Relaxed structures: P63/mmc Cr2AlC(0001) on Fm-3m Xe(111)

7 cells of Cr2AlC(0001) on 3 of Xe(111), with [5-4-10] along [1-21]; the film is strained by +0.3% and +0.3% in the plane and −0.4% along its normal. The learned potential PET-MAD placed the film on the substrate, for up to three pairs of terminations. DFT then relaxed up to 6 Å on each side of the interface, with the rest of the substrate held and the rest of the film rigid, and the same atoms of each slab alone.

The interface (14 Al, 14 C, 28 Cr and 18 Xe atoms), relaxed in r2SCAN+rVV10:
74
Lattice="0 7.4966 0 -6.4922 -3.7483 0 0 0 46.08" pbc="T T F"
Xe -2.173 1.24 6.897
Xe -4.337 4.989 6.897
Xe -0.009 4.989 6.897
Xe -2.176 -1.25 10.511
Xe -4.34 2.498 10.511
Xe -0.012 2.498 10.511
Xe -4.328 0 14.121
Xe 0 0 14.121
Xe -2.164 3.748 14.121
Xe -4.328 -2.499 17.655
Xe -2.164 1.249 17.655
Xe 0 4.998 17.655
Xe -4.348 2.485 21.153
Xe -0.016 2.477 21.153
Xe -2.183 6.232 21.15
Xe -4.352 -0.038 24.624
Xe -2.188 3.709 24.612
Xe -0.035 7.461 24.625
Al -5.645 -1.179 28.699
Al -2.834 -0.65 28.701
Al -4.699 1.521 28.699
Al -1.922 2.028 28.685
Al -3.784 4.188 28.686
Al -0.98 4.722 28.687
Al -0.066 7.393 28.716
Cr -4.087 -1.71 30.767
Cr -5.94 0.433 30.767
Cr -3.157 0.967 30.766
Cr -0.377 1.503 30.771
Cr -5.013 3.111 30.772
Cr -2.231 3.645 30.755
Cr -1.302 6.322 30.773
C -5.322 -2.779 31.837
C -4.394 -0.102 31.833
C -1.612 0.433 31.837
C -6.248 2.039 31.838
C -3.465 2.575 31.831
C -0.685 3.111 31.832
C -2.54 5.251 31.832
Cr -5.63 -1.171 32.897
Cr -2.849 -0.637 32.897
Cr -4.702 1.505 32.897
Cr -1.921 2.042 32.895
Cr -3.773 4.182 32.895
Cr -0.994 4.716 32.895
Cr -0.065 7.396 32.9
Al -4.084 -1.708 34.974
Al -5.939 0.434 34.974
Al -3.157 0.969 34.974
Al -0.374 1.505 34.974
Al -5.012 3.111 34.974
Al -2.229 3.646 34.974
Al -1.302 6.324 34.974
Cr -5.633 -1.176 37.071
Cr -2.85 -0.64 37.071
Cr -4.705 1.502 37.071
Cr -1.923 2.037 37.071
Cr -3.778 4.179 37.071
Cr -0.995 4.714 37.071
Cr -0.068 7.392 37.071
C -5.322 -2.78 38.162
C -4.395 -0.103 38.162
C -1.613 0.432 38.162
C -6.25 2.039 38.162
C -3.468 2.574 38.162
C -0.685 3.11 38.162
C -2.54 5.252 38.162
Cr -4.086 -1.711 39.166
Cr -5.941 0.431 39.166
Cr -3.158 0.967 39.166
Cr -0.376 1.502 39.166
Cr -5.013 3.109 39.166
Cr -2.231 3.644 39.166
Cr -1.303 6.322 39.166

The strained slab of P63/mmc Cr2AlC(0001) alone (14 Al, 14 C and 28 Cr atoms), relaxed in r2SCAN+rVV10:
56
Lattice="0 7.4966 0 -6.4922 -3.7483 0 0 0 24" pbc="T T F"
Al -5.63 -1.174 6.836
Al -2.848 -0.639 6.836
Al -4.703 1.503 6.836
Al -1.921 2.039 6.836
Al -3.776 4.181 6.836
Al -0.993 4.716 6.836
Al -0.066 7.393 6.836
Cr -4.087 -1.709 8.903
Cr -5.942 0.432 8.903
Cr -3.159 0.968 8.903
Cr -0.377 1.504 8.903
Cr -5.014 3.11 8.903
Cr -2.232 3.645 8.903
Cr -1.304 6.323 8.903
C -5.323 -2.78 9.97
C -4.395 -0.102 9.97
C -1.613 0.433 9.97
C -6.25 2.04 9.97
C -3.468 2.575 9.97
C -0.685 3.11 9.97
C -2.54 5.252 9.97
Cr -5.631 -1.172 11.032
Cr -2.849 -0.637 11.032
Cr -4.704 1.505 11.032
Cr -1.921 2.041 11.032
Cr -3.776 4.183 11.032
Cr -0.994 4.718 11.032
Cr -0.067 7.395 11.032
Al -4.085 -1.709 13.107
Al -5.94 0.433 13.107
Al -3.158 0.968 13.107
Al -0.376 1.504 13.107
Al -5.013 3.11 13.107
Al -2.23 3.646 13.107
Al -1.303 6.323 13.107
Cr -5.634 -1.176 15.204
Cr -2.852 -0.641 15.204
Cr -4.706 1.501 15.204
Cr -1.924 2.036 15.204
Cr -3.779 4.178 15.204
Cr -0.997 4.714 15.204
Cr -0.069 7.391 15.204
C -5.324 -2.781 16.295
C -4.396 -0.104 16.295
C -1.614 0.432 16.295
C -6.251 2.038 16.295
C -3.469 2.574 16.295
C -0.686 3.109 16.295
C -2.541 5.251 16.295
Cr -4.087 -1.711 17.299
Cr -5.942 0.431 17.299
Cr -3.159 0.966 17.299
Cr -0.377 1.502 17.299
Cr -5.014 3.108 17.299
Cr -2.232 3.643 17.299
Cr -1.304 6.321 17.299

The interface (14 Al, 14 C, 28 Cr and 18 Xe atoms), relaxed in r2SCAN+rVV10:
74
Lattice="0 7.4966 0 -6.4922 -3.7483 0 0 0 48" pbc="T T F"
Xe -2.173 1.24 7.076
Xe -4.337 4.989 7.076
Xe -0.009 4.989 7.076
Xe -2.176 -1.25 10.689
Xe -4.34 2.498 10.689
Xe -0.012 2.498 10.689
Xe -4.328 0 14.299
Xe 0 0 14.299
Xe -2.164 3.748 14.299
Xe -4.328 -2.499 17.833
Xe -2.164 1.249 17.833
Xe 0 4.998 17.833
Xe -6.456 -1.244 21.49
Xe -2.147 -1.23 21.489
Xe -4.313 2.495 21.487
Xe -2.138 3.753 25.099
Xe -6.462 3.756 25.159
Xe -4.297 0.006 25.419
Cr -5.421 -2.835 30.284
Cr -4.494 -0.156 30.286
Cr -1.709 0.38 30.285
Cr -6.351 1.986 30.285
Cr -3.565 2.523 30.284
Cr -0.784 3.057 30.286
Cr -2.637 5.198 30.286
C -4.185 -1.764 31.286
C -6.04 0.381 31.288
C -3.256 0.916 31.286
C -0.474 1.451 31.288
C -5.112 3.056 31.287
C -2.329 3.592 31.29
C -1.403 6.271 31.29
Cr -5.73 -1.227 32.373
Cr -2.95 -0.69 32.373
Cr -4.803 1.451 32.372
Cr -2.021 1.986 32.374
Cr -3.877 4.127 32.374
Cr -1.094 4.664 32.375
Cr -0.166 7.341 32.373
Al -5.421 -2.833 34.452
Al -4.494 -0.155 34.452
Al -1.711 0.38 34.453
Al -6.348 1.987 34.453
Al -3.566 2.522 34.453
Al -0.783 3.057 34.453
Al -2.639 5.2 34.452
Cr -5.731 -1.229 36.527
Cr -2.948 -0.693 36.527
Cr -4.803 1.448 36.527
Cr -2.021 1.984 36.527
Cr -3.876 4.126 36.527
Cr -1.093 4.661 36.527
Cr -0.166 7.339 36.527
C -4.185 -1.763 37.606
C -6.04 0.379 37.606
C -3.257 0.915 37.606
C -0.475 1.45 37.606
C -5.112 3.056 37.606
C -2.33 3.592 37.606
C -1.402 6.269 37.606
Cr -5.421 -2.834 38.66
Cr -4.494 -0.157 38.66
Cr -1.711 0.379 38.66
Cr -6.348 1.985 38.66
Cr -3.566 2.521 38.66
Cr -0.784 3.056 38.66
Cr -2.639 5.198 38.66
Al -5.733 -1.222 40.832
Al -2.95 -0.687 40.832
Al -4.805 1.455 40.832
Al -2.023 1.99 40.832
Al -3.878 4.132 40.832
Al -1.095 4.668 40.832
Al -0.168 7.345 40.832

The strained slab of P63/mmc Cr2AlC(0001) alone (14 Al, 14 C and 28 Cr atoms), relaxed in r2SCAN+rVV10:
56
Lattice="0 7.4966 0 -6.4922 -3.7483 0 0 0 24" pbc="T T F"
Cr -5.422 -2.837 6.743
Cr -4.495 -0.16 6.743
Cr -1.713 0.376 6.743
Cr -6.35 1.982 6.743
Cr -3.567 2.518 6.743
Cr -0.785 3.053 6.743
Cr -2.64 5.195 6.743
C -4.186 -1.766 7.745
C -6.041 0.376 7.745
C -3.259 0.911 7.745
C -0.476 1.447 7.745
C -5.114 3.053 7.745
C -2.331 3.589 7.745
C -1.404 6.266 7.745
Cr -5.733 -1.231 8.832
Cr -2.95 -0.695 8.832
Cr -4.806 1.447 8.832
Cr -2.023 1.982 8.832
Cr -3.878 4.124 8.832
Cr -1.096 4.66 8.832
Cr -0.168 7.337 8.832
Al -5.423 -2.838 10.913
Al -4.495 -0.16 10.913
Al -1.713 0.375 10.913
Al -6.35 1.982 10.913
Al -3.568 2.517 10.913
Al -0.785 3.053 10.913
Al -2.64 5.194 10.913
Cr -5.732 -1.234 12.992
Cr -2.949 -0.699 12.992
Cr -4.804 1.443 12.992
Cr -2.022 1.978 12.992
Cr -3.877 4.12 12.992
Cr -1.094 4.656 12.992
Cr -0.167 7.333 12.992
C -4.186 -1.769 14.07
C -6.041 0.373 14.07
C -3.258 0.909 14.07
C -0.476 1.444 14.07
C -5.113 3.051 14.07
C -2.331 3.586 14.07
C -1.403 6.264 14.07
Cr -5.422 -2.84 15.125
Cr -4.495 -0.162 15.125
Cr -1.712 0.373 15.125
Cr -6.349 1.98 15.125
Cr -3.567 2.515 15.125
Cr -0.785 3.05 15.125
Cr -2.639 5.192 15.125
Al -5.734 -1.228 17.297
Al -2.951 -0.692 17.297
Al -4.806 1.449 17.297
Al -2.024 1.985 17.297
Al -3.879 4.127 17.297
Al -1.096 4.662 17.297
Al -0.169 7.34 17.297
